Relaxed point defects in Ga2SnTe (I-42d)

Each is one defect in a periodic cell, named by the atoms that it adds and removes. Nearby atoms may have rearranged, and its site needn't be the most stable one. Unless it was free, the lattice is the bulk crystal's, which may come from another functional.

One interstitial Sn atom (Ga24Sn13Te12, charge +1, atomic moments summing to 0.6 μB), relaxed in r2SCAN:
49
Lattice="3.096 -9.288 -6.2488 3.096 9.288 -6.2488 9.288 -3.096 6.2488" pbc="T T T"
Sn 6.203 -0.02 -12.462
Te 9.279 -0.013 -9.373
Sn 6.169 3.057 -9.374
Sn 6.183 -3.091 -9.344
Ga 7.737 -1.645 -7.799
Ga 4.641 1.591 -7.832
Ga 4.702 -4.527 -7.743
Sn 3.1 -3.112 -6.258
Sn 9.268 -3.084 -6.25
Sn 3.169 3.123 -6.28
Te 6.198 -6.224 -6.241
Te 6.194 0.001 -6.245
Te 12.375 -0.021 -6.234
Te 6.201 6.168 -6.246
Ga 4.539 -7.751 -4.667
Ga 7.844 -4.666 -4.72
Ga 4.541 -1.56 -4.72
Ga 10.727 -1.571 -4.683
Ga 7.819 1.596 -4.684
Ga 4.531 4.705 -4.667
Ga 14.051 -4.637 -4.642
Te 6.1 -3.203 -3.213
Sn 9.268 0.005 -3.176
Sn 9.189 -6.161 -3.066
Te 12.353 -3.119 -3.132
Te 6.194 3.154 -3.141
Sn 3.229 -0.071 -3.036
Ga 7.579 -1.512 -1.722
Ga 10.987 1.561 -1.733
Ga 10.855 -4.794 -1.577
Ga 4.698 1.53 -1.584
Ga 7.728 4.839 -1.587
Ga 10.839 -10.98 -1.492
Ga 7.714 -7.689 -1.532
Ga 4.608 -4.811 -1.547
Ga 1.583 -1.423 -1.506
Te 9.282 3.207 -0.061
Sn 6.202 -6.201 -0.012
Te 9.299 -3.139 -0.025
Sn 6.104 -0.031 -0.016
Sn 9.292 0.02 0.018
Ga 10.979 -7.771 1.537
Ga 7.623 -4.63 1.538
Ga 4.734 -1.585 1.607
Ga 7.537 1.6 1.648
Ga 11.1 -1.592 1.702
Te 9.398 -6.095 3.011
Sn 6.234 -3.087 3.124
Te 9.299 -0.02 3.289

One interstitial Sn atom (Ga24Sn13Te12, charge -1, atomic moments summing to 0.5 μB), loosely relaxed in r2SCAN:
49
Lattice="3.096 -9.288 -6.2488 3.096 9.288 -6.2488 9.288 -3.096 6.2488" pbc="T T T"
Sn 6.119 -3.253 -9.514
Ga 4.255 1.836 -8.28
Ga 7.671 -1.66 -8.188
Ga 4.616 -4.551 -7.804
Te 6.479 0.647 -7.605
Te 6.171 -6.202 -6.266
Sn 15.457 -3.089 -6.206
Sn 9.01 -2.828 -6.197
Sn 3.222 2.966 -6.162
Te 6.177 6.167 -6.217
Sn 9.179 2.942 -6.149
Sn 6.915 -0.659 -5.206
Ga 4.483 -7.698 -4.655
Ga 13.995 -4.673 -4.699
Ga 7.794 -4.628 -4.66
Ga 10.625 -1.36 -4.734
Ga 4.644 4.527 -4.663
Ga 4.605 -1.655 -4.601
Ga 8.045 1.551 -4.229
Te 6.305 -9.307 -3.313
Sn 2.949 -5.983 -3.325
Te 12.184 -3.138 -3.344
Sn 9.252 -6.209 -3.14
Sn 3.107 -0.093 -3.1
Te 12.341 3.117 -3.099
Sn 9.236 6.178 -3.08
Te 6.233 3.137 -2.956
Te 6.11 -3.292 -2.927
Sn 9.549 0.04 -2.79
Ga 10.83 -10.963 -1.561
Ga 7.667 -7.636 -1.576
Ga 10.786 -4.719 -1.613
Ga 7.791 -1.515 -1.566
Ga 4.627 1.41 -1.557
Ga 4.5 -4.942 -1.453
Ga 1.516 -1.436 -1.513
Ga 7.621 4.914 -1.39
Ga 11.032 1.499 -1.26
Te 9.291 -9.229 -0.05
Sn 12.423 -6.043 -0.09
Sn 6.247 -0.021 -0.07
Te 9.246 3.125 0.003
Te 9.26 -3.159 0.057
Ga 10.874 -7.498 1.391
Ga 4.853 -1.574 1.49
Ga 7.518 -4.698 1.583
Ga 10.954 -1.64 1.595
Ga 7.619 1.526 1.563
Te 9.289 -0.033 3.113

One interstitial Sn atom (Ga24Sn13Te12, charge -3, atomic moments summing to 0.6 μB), relaxed in r2SCAN:
49
Lattice="3.096 -9.288 -6.2488 3.096 9.288 -6.2488 9.288 -3.096 6.2488" pbc="T T T"
Sn 6.239 -0.091 -12.302
Sn 5.896 -3.42 -9.674
Ga 7.379 -1.669 -8.07
Ga 4.555 -4.632 -7.744
Sn 8.996 -2.91 -6.396
Sn 3.198 -2.902 -6.286
Te 6.214 -6.186 -6.196
Te 6.321 0.054 -6.076
Te 12.349 0.07 -6.116
Sn 3.964 1.961 -5.841
Ga 4.576 4.427 -4.89
Ga 10.48 -1.47 -4.8
Ga 7.984 -4.655 -4.697
Ga 13.818 -4.658 -4.72
Ga 4.559 -7.714 -4.609
Ga 4.674 -1.499 -4.606
Ga 7.974 1.589 -4.535
Sn 9.543 -6.269 -3.268
Te 12.242 -2.942 -3.289
Sn 3.128 -6.062 -3.156
Te 6.213 -9.23 -3.064
Te 6.253 -3.163 -3.078
Sn 3.134 0.016 -3.067
Te 6.239 3.156 -3.07
Sn 9.323 0.008 -2.99
Ga 13.279 -0.728 -2.175
Ga 11.474 0.882 -1.817
Ga 7.508 5.095 -1.675
Ga 7.883 -7.538 -1.592
Ga 10.873 -4.666 -1.624
Ga 4.678 -4.747 -1.48
Ga 1.613 -1.413 -1.462
Ga 7.71 -1.436 -1.519
Ga 4.686 1.498 -1.55
Ga 10.719 -11.094 -1.208
Te 9.103 3.578 -0.292
Sn 6.279 -6.181 0.043
Te 9.27 -3.106 0.021
Sn 6.282 0.15 0.008
Te 3.21 -3.031 0.076
Sn 10.746 1.017 0.717
Ga 8.088 1.563 1.377
Ga 11.046 -7.518 1.538
Ga 7.613 -4.576 1.635
Ga 4.856 -1.327 1.589
Ga 10.801 -1.523 1.786
Sn 6.179 -2.954 3.141
Te 9.326 -6.111 3.162
Te 9.047 -0.177 3.572

One interstitial Ga atom (Ga25Sn12Te12, charge +3), relaxed in r2SCAN:
49
Lattice="3.096 -9.288 -6.2488 3.096 9.288 -6.2488 9.288 -3.096 6.2488" pbc="T T T"
Sn 6.393 -3.128 -9.276
Ga 4.68 1.604 -7.931
Ga 4.687 -4.595 -7.781
Ga 7.742 -1.46 -7.698
Sn 3.11 -3.1 -6.263
Sn 3.11 3.104 -6.27
Te 6.206 -6.241 -6.234
Sn 9.221 -3.097 -6.242
Te 12.367 0.012 -6.226
Te 6.135 0.087 -6.188
Ga 4.51 -7.706 -4.655
Ga 7.815 -4.663 -4.68
Ga 14.067 -4.652 -4.744
Ga 4.549 -1.602 -4.677
Ga 10.743 -1.591 -4.711
Ga 7.919 1.563 -4.67
Ga 4.681 4.604 -4.713
Te 6.167 -9.241 -3.124
Sn 9.276 -6.196 -3.128
Sn 3.101 -6.097 -3.126
Te 12.383 -3.161 -3.132
Te 6.186 -3.117 -3.119
Sn 9.283 -0.089 -3.128
Sn 3.097 -0.05 -3.112
Te 6.204 3.026 -3.121
Ga 7.592 4.852 -1.698
Ga 7.734 -7.626 -1.555
Ga 10.832 -4.799 -1.575
Ga 1.565 -1.499 -1.563
Ga 4.641 1.388 -1.558
Ga 10.771 1.485 -1.643
Ga 4.664 -4.746 -1.518
Ga 7.749 -1.505 -1.549
Ga 10.734 -11.022 -1.421
Te 9.19 3.188 -0.119
Sn 6.224 -6.181 0.005
Te 3.155 -3.068 0.007
Te 9.307 -3.139 -0.028
Sn 0.087 -0.001 -0.005
Sn 6.205 -0.035 -0.03
Ga 7.573 1.546 1.532
Ga 10.913 -7.715 1.556
Ga 7.631 -4.623 1.558
Ga 10.946 -1.637 1.552
Ga 4.743 -1.492 1.595
Ga 10.915 1.642 1.577
Te 9.276 -6.171 3.12
Sn 6.198 -3.063 3.098
Te 9.234 -0.065 3.128

Te in place of one Ga atom (Ga23Sn12Te13, charge +3), relaxed in r2SCAN:
48
Lattice="3.096 -9.288 -6.2488 3.096 9.288 -6.2488 9.288 -3.096 6.2488" pbc="T T T"
Sn 6.248 -3.188 -9.373
Sn 6.123 3.052 -9.317
Te 9.369 -0.425 -9.046
Ga 4.302 -4.362 -8.02
Ga 4.646 1.519 -7.752
Ga 7.593 -1.845 -7.592
Te 6.217 -5.753 -6.682
Sn 3.153 3.086 -6.253
Sn 9.449 -3.148 -6.178
Te 6.202 -0.038 -6.151
Te 4.953 -7.739 -4.682
Ga 7.732 -4.563 -4.73
Ga 4.455 -1.508 -4.672
Ga 7.925 1.541 -4.687
Ga 4.626 4.593 -4.7
Ga 14.01 -4.619 -4.556
Ga 10.765 -1.53 -4.601
Sn 9.207 -6.22 -3.222
Te 6.28 3.105 -3.154
Te 6.09 -3.087 -3.145
Sn 3.038 0.046 -3.112
Sn 9.276 0.011 -3.062
Te 12.329 -3.156 -3.034
Ga 10.819 -10.858 -1.552
Ga 7.686 -7.692 -1.578
Ga 7.621 -1.411 -1.592
Ga 10.911 1.428 -1.57
Ga 4.602 1.56 -1.645
Ga 7.813 4.753 -1.603
Ga 4.663 -4.797 -1.545
Ga 10.601 -4.733 -1.55
Ga 1.598 -1.464 -1.516
Te 9.292 -9.262 0.014
Sn 6.239 -6.191 0.004
Sn 12.262 -6.072 -0.024
Te 3.141 -3.121 0.018
Te 9.196 -3.02 -0.023
Sn 6.087 0.095 -0.04
Te 9.387 3.142 -0.006
Sn 12.353 6.181 -0.007
Ga 7.619 1.618 1.43
Ga 10.99 -7.772 1.5
Ga 10.932 -1.545 1.51
Ga 7.725 -4.689 1.564
Ga 4.854 -1.604 1.572
Te 9.194 0.026 2.99
Te 9.376 -6.218 3.144
Sn 6.317 -3.142 3.123

Te in place of one Sn atom (Ga64Sn31Te33, charge +2), relaxed in r2SCAN:
128
Lattice="12.384 12.384 0 -12.384 12.384 0 0 12.384 12.4977" pbc="T T T"
Sn 0 6.223 0.005
Sn 6.195 6.198 -0.001
Te -3.096 9.284 0.003
Te 3.094 9.284 0.003
Sn -6.163 12.387 0.005
Sn 0.001 12.388 0.004
Sn 6.165 12.389 0.004
Te -3.093 15.473 0.002
Te 3.095 15.469 0.003
Te 9.284 15.478 0.029
Sn 0 18.548 0.003
Sn 6.192 18.581 0.01
Te 3.092 21.663 0.019
Te -0.002 24.763 0.003
Ga -1.44 4.688 1.558
Ga -4.761 7.749 1.564
Ga 1.444 7.747 1.575
Ga -7.6 10.837 1.551
Ga -1.432 10.836 1.56
Ga 4.745 10.83 1.566
Ga -4.742 13.934 1.574
Ga 1.434 13.926 1.569
Ga 7.597 13.926 1.561
Ga -7.616 17.032 1.581
Ga -1.442 17.014 1.57
Ga 4.757 17.016 1.552
Ga -4.762 20.109 1.593
Ga 1.44 20.075 1.556
Ga -10.884 14.058 1.666
Ga -1.504 23.097 1.667
Sn 0 9.296 3.126
Sn 6.181 9.292 3.125
Te -9.287 12.372 3.103
Te -3.093 12.377 3.13
Te 3.098 12.38 3.13
Te 9.287 12.39 3.113
Sn -6.182 15.482 3.128
Sn 0.002 15.48 3.126
Sn 6.191 15.491 3.132
Te -9.289 18.569 3.128
Te -3.09 18.565 3.133
Te 3.104 18.565 3.124
Te 9.278 18.58 3.13
Sn 6.192 21.678 3.135
Sn 12.3 15.518 3.171
Sn 0.085 21.644 3.164
Ga -1.54 7.854 4.686
Ga -4.643 10.728 4.691
Ga 1.553 10.721 4.682
Ga -1.551 14.046 4.682
Ga 4.646 14.039 4.687
Ga -7.73 14.06 4.695
Ga -10.82 16.915 4.695
Ga -4.647 16.915 4.695
Ga 1.541 16.915 4.682
Ga 7.741 16.916 4.69
Ga -7.738 20.233 4.694
Ga -1.559 20.238 4.692
Ga 4.642 20.239 4.687
Ga -4.652 23.078 4.696
Ga 1.57 23.136 4.721
Ga -1.566 26.405 4.731
Sn 3.095 9.297 6.246
Te 0.003 12.378 6.247
Sn -3.094 15.482 6.246
Sn 3.105 15.5 6.239
Te 0 18.574 6.244
Te 6.192 18.575 6.25
Sn 9.284 21.667 6.245
Sn 9.277 15.495 6.267
Te -6.194 18.568 6.251
Sn -3.091 21.677 6.26
Sn 3.107 21.675 6.261
Te -6.193 24.764 6.255
Te -0.003 24.76 6.26
Te 6.195 24.762 6.258
Sn 3.095 27.862 6.258
Te -0.001 30.95 6.25
Ga -1.628 10.812 7.786
Ga -4.528 13.94 7.807
Ga 1.639 13.953 7.773
Ga -7.846 17.02 7.813
Ga -1.683 17.038 7.809
Ga 4.534 17.029 7.816
Ga -10.697 20.112 7.804
Ga -4.537 20.12 7.802
Ga 1.655 20.124 7.808
Ga 7.853 20.124 7.813
Ga -7.846 23.198 7.817
Ga -1.66 23.211 7.828
Ga 4.532 23.224 7.823
Ga -4.53 26.307 7.816
Ga 1.661 26.317 7.818
Ga -1.648 29.408 7.823
Sn 3.139 12.477 9.333
Sn 9.258 24.687 9.34
Te 0.014 15.476 9.391
Sn -3.095 18.594 9.375
Sn 3.101 18.587 9.367
Sn 9.288 18.581 9.37
Te -6.186 21.667 9.379
Te 0.004 21.664 9.377
Te 6.188 21.661 9.379
Sn -3.09 24.774 9.376
Sn 3.092 24.771 9.375
Te -6.18 27.87 9.375
Te 0.002 27.854 9.38
Te 6.196 27.851 9.379
Sn 3.1 30.952 9.375
Te 0.001 34.046 9.401
Ga -1.67 13.892 10.837
Ga -10.709 23.279 10.835
Ga -4.648 17.151 10.918
Ga 1.546 17.175 10.944
Ga -7.733 20.002 10.92
Ga -1.552 20.021 10.935
Ga 4.636 20.01 10.946
Ga -4.631 23.329 10.932
Ga 1.546 23.336 10.939
Ga -7.689 26.212 10.949
Ga -1.545 26.199 10.94
Ga 4.634 26.206 10.93
Ga -4.632 29.528 10.947
Ga 1.557 29.512 10.933
Ga -1.54 32.363 10.947
Ga 7.7 23.325 10.953
Te 3.102 15.475 12.475
Te -3.096 34.042 12.489

Sn in place of one Ga atom (Ga63Sn33Te32, charge +1), relaxed in r2SCAN:
128
Lattice="12.384 12.384 0 -12.384 12.384 0 0 12.384 12.4977" pbc="T T T"
Sn -6.196 6.198 0.003
Te -3.097 9.284 0.001
Te 3.099 9.288 0
Te 9.28 9.276 -0.001
Sn -0.001 12.39 0.004
Sn 6.186 12.389 0.001
Te -3.096 15.477 0
Te 3.093 15.475 0.001
Te 9.281 15.481 0.004
Sn -0.004 18.578 0.003
Ga -1.459 4.682 1.534
Ga -7.596 10.805 1.525
Ga -4.761 7.741 1.561
Ga 1.439 7.754 1.565
Ga -1.433 10.835 1.56
Ga 4.755 10.837 1.565
Sn -10.969 13.94 1.568
Ga -4.748 13.934 1.567
Ga 1.431 13.933 1.566
Ga 7.618 13.931 1.564
Ga -1.439 17.027 1.564
Ga 4.755 17.026 1.557
Ga -7.59 17.063 1.593
Ga -4.76 20.126 1.573
Ga 1.433 20.114 1.566
Ga -1.462 23.179 1.588
Te 3.094 6.195 3.126
Sn 0 9.298 3.127
Sn 6.188 9.294 3.126
Te -3.097 12.378 3.124
Te 3.095 12.383 3.125
Sn -6.18 15.483 3.132
Sn -0.004 15.485 3.124
Sn 6.19 15.488 3.124
Te -3.098 18.573 3.126
Te 3.094 18.569 3.123
Te 9.28 18.583 3.13
Sn 0.001 21.658 3.135
Sn 6.195 21.67 3.13
Te -3.102 24.757 3.125
Sn 12.272 15.595 3.247
Te 3.154 24.693 3.187
Ga -1.548 7.864 4.69
Ga -4.646 10.724 4.686
Ga 1.552 10.725 4.684
Ga -1.552 14.048 4.684
Ga 4.645 14.047 4.686
Ga -7.717 14.071 4.719
Ga -10.805 16.949 4.729
Ga -4.639 16.921 4.69
Ga 1.541 16.914 4.684
Ga 7.738 16.913 4.683
Ga -7.738 20.243 4.693
Ga -1.558 20.232 4.698
Ga 4.638 20.235 4.683
Ga -4.651 23.096 4.695
Ga 1.522 23.074 4.724
Ga -1.587 26.385 4.731
Sn 3.093 9.293 6.247
Te -0.002 12.38 6.246
Sn -3.096 15.486 6.247
Sn 3.095 15.49 6.243
Te -6.193 18.572 6.249
Te -0.001 18.571 6.249
Te 6.192 18.573 6.247
Te -6.192 24.763 6.247
Sn -3.102 9.296 6.253
Sn 9.274 15.494 6.267
Te 12.378 18.58 6.262
Sn -3.102 21.674 6.256
Sn 3.105 21.669 6.265
Te -0.002 24.759 6.264
Te 6.191 24.761 6.252
Sn 3.097 27.866 6.275
Ga -1.66 10.836 7.812
Ga -4.535 13.936 7.799
Ga 1.66 13.931 7.794
Ga -7.844 17.033 7.823
Ga -1.669 17.035 7.808
Ga 4.532 17.024 7.809
Ga -10.713 20.119 7.807
Ga -4.534 20.122 7.813
Ga 1.653 20.12 7.808
Ga 7.852 20.125 7.812
Ga -7.845 23.211 7.803
Ga -1.669 23.21 7.822
Ga 4.528 23.225 7.822
Ga -4.532 26.302 7.812
Ga 1.657 26.317 7.827
Ga -1.66 29.412 7.825
Sn 3.102 12.393 9.349
Sn -3.112 12.385 9.359
Te 0.002 15.478 9.363
Sn -3.097 18.583 9.374
Sn 3.108 18.592 9.361
Sn 9.286 18.586 9.375
Te -6.195 21.665 9.374
Te 0.001 21.667 9.374
Te 6.191 21.669 9.376
Sn -3.093 24.771 9.377
Sn 3.096 24.775 9.382
Te -6.183 27.862 9.368
Te -0.004 27.859 9.381
Te 6.195 27.858 9.374
Sn 3.094 30.96 9.376
Te 0 34.04 9.363
Ga -1.587 13.861 10.895
Ga -4.651 17.152 10.93
Ga 1.526 17.175 10.903
Ga -7.738 20.003 10.929
Ga -1.556 20.019 10.929
Ga 4.643 20.014 10.938
Ga -10.808 23.305 10.892
Ga -4.638 23.324 10.929
Ga 1.545 23.337 10.938
Ga 7.733 23.336 10.938
Ga -7.705 26.174 10.904
Ga -1.549 26.199 10.94
Ga 4.642 26.208 10.938
Ga -4.64 29.528 10.939
Ga 1.547 29.525 10.94
Ga -1.546 32.392 10.938
Te 3.169 15.54 12.427
Sn 12.275 24.666 12.386
Sn 0.004 18.602 12.493
Sn 6.201 18.594 12.494
Sn -6.172 24.774 12.496
Te 3.093 34.042 12.493

Ga in place of one Sn atom (Ga65Sn31Te32, charge -1), relaxed in r2SCAN:
128
Lattice="12.384 12.384 0 -12.384 12.384 0 0 12.384 12.4977" pbc="T T T"
Te 3.07 3.081 0.008
Sn -6.193 6.2 0.001
Sn -0.007 6.183 0.001
Sn 6.19 6.201 0
Te -9.301 9.309 0
Sn -6.213 12.396 0.004
Sn -0.002 12.393 0.001
Sn 6.21 12.391 0.001
Te 3.096 15.479 0
Sn 0.001 18.606 0.001
Ga -1.322 23.332 1.445
Ga -11.039 13.814 1.473
Ga -7.638 17.015 1.539
Ga -4.748 20.141 1.545
Ga -1.44 4.618 1.559
Ga -4.762 7.739 1.572
Ga 1.429 7.725 1.566
Ga -7.641 10.835 1.568
Ga -1.43 10.831 1.561
Ga 4.763 10.839 1.552
Ga -4.76 13.928 1.564
Ga 1.429 13.938 1.57
Ga 7.647 13.93 1.573
Ga -1.431 17.042 1.554
Ga 4.766 17.025 1.564
Ga 1.444 20.143 1.573
Te -3.091 6.188 3.123
Sn -6.193 9.299 3.124
Sn 0.005 9.289 3.126
Sn 6.201 9.302 3.121
Te -3.095 12.378 3.126
Te 3.098 12.383 3.123
Sn -12.357 15.447 3.082
Sn -6.194 15.49 3.118
Sn -0.003 15.497 3.126
Sn 6.2 15.479 3.123
Te -9.284 18.568 3.124
Te -3.096 18.582 3.119
Te 3.098 18.57 3.127
Sn -0.015 21.722 3.082
Te -3.071 24.758 3.109
Te 3.09 24.77 3.125
Ga -1.546 7.857 4.694
Ga -4.645 10.718 4.695
Ga 1.548 10.726 4.688
Ga -7.738 14.045 4.683
Ga -1.548 14.052 4.688
Ga 4.644 14.06 4.692
Ga -10.841 16.889 4.666
Ga -4.641 16.918 4.681
Ga 1.545 16.919 4.697
Ga 7.742 16.917 4.683
Ga 4.644 20.243 4.685
Ga -7.74 20.251 4.684
Ga -1.545 20.279 4.662
Ga -4.637 23.133 4.675
Ga 1.551 23.101 4.673
Ga -1.548 26.443 4.667
Sn -9.286 15.486 6.248
Sn 9.29 15.484 6.241
Te -6.193 18.575 6.247
Te -0.006 18.59 6.239
Te 6.19 18.571 6.249
Sn -3.103 21.688 6.243
Sn 3.095 21.683 6.246
Te 0 24.765 6.247
Te 0.002 30.943 6.241
Sn -3.094 9.294 6.256
Sn 3.09 9.295 6.256
Te -6.178 12.387 6.256
Te -0.002 12.381 6.251
Te 6.176 12.378 6.253
Sn -3.091 15.496 6.252
Sn 3.09 15.484 6.257
Ga -1.671 10.834 7.831
Ga -4.5 13.932 7.827
Ga 1.667 13.933 7.826
Ga -7.858 17.031 7.82
Ga -1.643 17.026 7.822
Ga 4.53 17.023 7.82
Ga -10.743 20.132 7.815
Ga -4.527 20.128 7.811
Ga 1.667 20.121 7.799
Ga 7.851 20.124 7.811
Ga -7.883 23.227 7.839
Ga -1.661 23.219 7.814
Ga 4.533 23.224 7.81
Ga -4.533 26.315 7.795
Ga 1.66 26.316 7.807
Ga -1.671 29.413 7.81
Te 0.004 9.306 9.382
Sn -3.059 12.412 9.409
Te -6.186 15.481 9.375
Te -0.008 15.463 9.382
Sn -9.292 18.594 9.376
Sn -3.094 18.58 9.374
Sn 3.088 18.576 9.372
Sn 9.294 18.588 9.374
Te -6.197 21.669 9.377
Te 0.004 21.668 9.375
Te 6.189 21.668 9.374
Sn -9.327 24.756 9.415
Sn -3.103 24.773 9.367
Sn 3.104 24.781 9.372
Te -6.189 27.859 9.374
Te -0.002 27.863 9.375
Ga 1.545 17.13 10.931
Ga -1.548 20.009 10.939
Ga 4.639 20.004 10.929
Ga -4.659 23.349 10.938
Ga 1.553 23.345 10.933
Ga 7.759 23.333 10.931
Ga -7.762 26.213 10.934
Ga -1.554 26.199 10.931
Ga 4.656 26.203 10.939
Ga -4.643 29.537 10.931
Ga 1.543 29.54 10.941
Ga -1.548 32.415 10.927
Ga -1.438 13.718 11.029
Ga -4.63 17.139 10.953
Ga -7.755 20.025 10.956
Ga -10.945 23.44 11.042
Ga 0.005 12.405 12.493
Te -3.081 15.452 12.486
Te -3.101 21.672 12.496
Te 3.093 21.666 12.496
Te -3.096 27.863 12.496
Te -3.074 34.071 12.496

Sn in place of one Te atom (Ga64Sn33Te31, charge -2), relaxed in r2SCAN:
128
Lattice="12.384 12.384 0 -12.384 12.384 0 0 12.384 12.4977" pbc="T T T"
Te -3.095 3.096 0.001
Sn -6.192 6.203 -0.001
Sn -0.003 6.204 -0.001
Sn 6.193 12.394 -0.001
Te -9.292 15.473 0.007
Sn 0.005 18.582 -0.001
Te -3.092 21.664 0.001
Te 3.094 21.67 0.007
Sn 0.001 24.78 0.039
Ga -1.419 10.844 1.541
Ga -1.409 4.647 1.563
Ga 1.443 7.735 1.565
Ga -4.759 7.75 1.566
Ga 4.765 10.829 1.552
Ga -7.634 10.866 1.567
Ga -4.761 13.935 1.561
Ga 1.421 13.927 1.55
Ga 7.627 13.92 1.566
Ga -10.962 13.953 1.619
Ga -7.621 17.024 1.561
Ga -1.441 17.031 1.551
Ga 4.759 17.026 1.559
Ga -4.765 20.123 1.564
Ga 1.413 20.124 1.575
Ga -1.419 23.201 1.598
Te -3.096 6.195 3.121
Sn -6.205 9.299 3.12
Sn 0.002 9.296 3.117
Sn 6.193 9.296 3.131
Te -3.093 12.375 3.121
Te 3.096 12.381 3.119
Te 9.276 12.384 3.11
Sn -6.197 15.476 3.133
Sn -0.001 15.488 3.117
Sn 6.2 15.491 3.122
Te -9.293 18.56 3.13
Te -3.098 18.574 3.121
Te 3.099 18.569 3.124
Te 3.093 24.747 3.133
Sn 12.311 15.473 3.176
Sn 0.061 21.694 3.168
Ga -1.539 7.858 4.69
Ga -4.655 10.723 4.686
Ga 1.551 10.72 4.682
Ga 4.653 14.05 4.685
Ga -7.771 14.058 4.69
Ga -1.552 14.052 4.681
Ga -10.833 16.868 4.699
Ga -4.644 16.916 4.68
Ga 1.539 16.918 4.689
Ga 7.738 16.922 4.7
Ga -7.747 20.238 4.68
Ga 4.641 20.243 4.7
Ga -1.56 20.282 4.687
Ga -4.622 23.094 4.687
Ga 1.473 23.216 4.775
Ga -1.492 26.305 4.762
Sn -3.097 9.296 6.246
Te 0 12.381 6.248
Te 6.2 12.384 6.242
Sn 3.095 15.486 6.245
Sn 9.318 15.481 6.182
Te -6.196 18.573 6.242
Te -0.003 18.582 6.248
Sn 3.071 21.694 6.195
Sn -0.006 24.775 6.246
Te 6.186 24.764 6.248
Sn 3.097 9.297 6.253
Sn -3.096 15.49 6.251
Te 6.194 18.577 6.254
Sn -3.086 21.707 6.301
Sn 3.083 27.843 6.31
Te 0.002 30.952 6.252
Ga -1.539 23.278 7.724
Ga 1.542 26.245 7.72
Ga -1.662 10.832 7.818
Ga -4.529 13.926 7.802
Ga 1.666 13.935 7.814
Ga -7.847 17.022 7.802
Ga -1.661 17.04 7.813
Ga 4.536 17.022 7.818
Ga -10.719 20.116 7.807
Ga -4.532 20.13 7.787
Ga 1.676 20.15 7.803
Ga 7.858 20.126 7.814
Ga -7.848 23.23 7.811
Ga 4.491 23.213 7.808
Ga -4.477 26.323 7.792
Ga -1.666 29.379 7.808
Sn -3.074 24.705 9.316
Sn 3.086 24.844 9.322
Sn -3.093 12.391 9.376
Sn 3.096 12.391 9.38
Te -0.001 15.477 9.378
Sn -9.284 18.574 9.374
Sn -3.098 18.597 9.371
Sn 3.092 18.582 9.362
Sn 9.298 18.573 9.361
Te -6.193 21.669 9.375
Te -0.002 21.665 9.378
Te 6.192 21.666 9.375
Te -6.179 27.853 9.365
Te 0.017 27.863 9.375
Te 6.2 27.858 9.38
Te 0.004 34.051 9.38
Ga -1.541 13.808 10.949
Ga -4.637 17.15 10.932
Ga 1.556 17.15 10.943
Ga -7.746 20.014 10.933
Ga -1.53 20.017 10.926
Ga 4.642 20.003 10.932
Ga 7.74 23.331 10.937
Ga -4.64 23.367 10.925
Ga 1.575 23.351 10.888
Ga -7.736 26.212 10.936
Ga -1.567 26.186 10.886
Ga 4.64 26.183 10.931
Ga -4.641 29.531 10.93
Ga 1.53 29.526 10.927
Ga -1.554 32.387 10.937
Ga -10.842 23.352 10.953
Sn 6.191 18.578 12.496
Te -3.096 21.671 12.493
Te 3.097 21.669 12.494
Sn -6.194 24.772 12.496
Sn 0.003 24.775 12.459
Te -3.095 27.852 12.489
Te 3.096 27.862 12.496
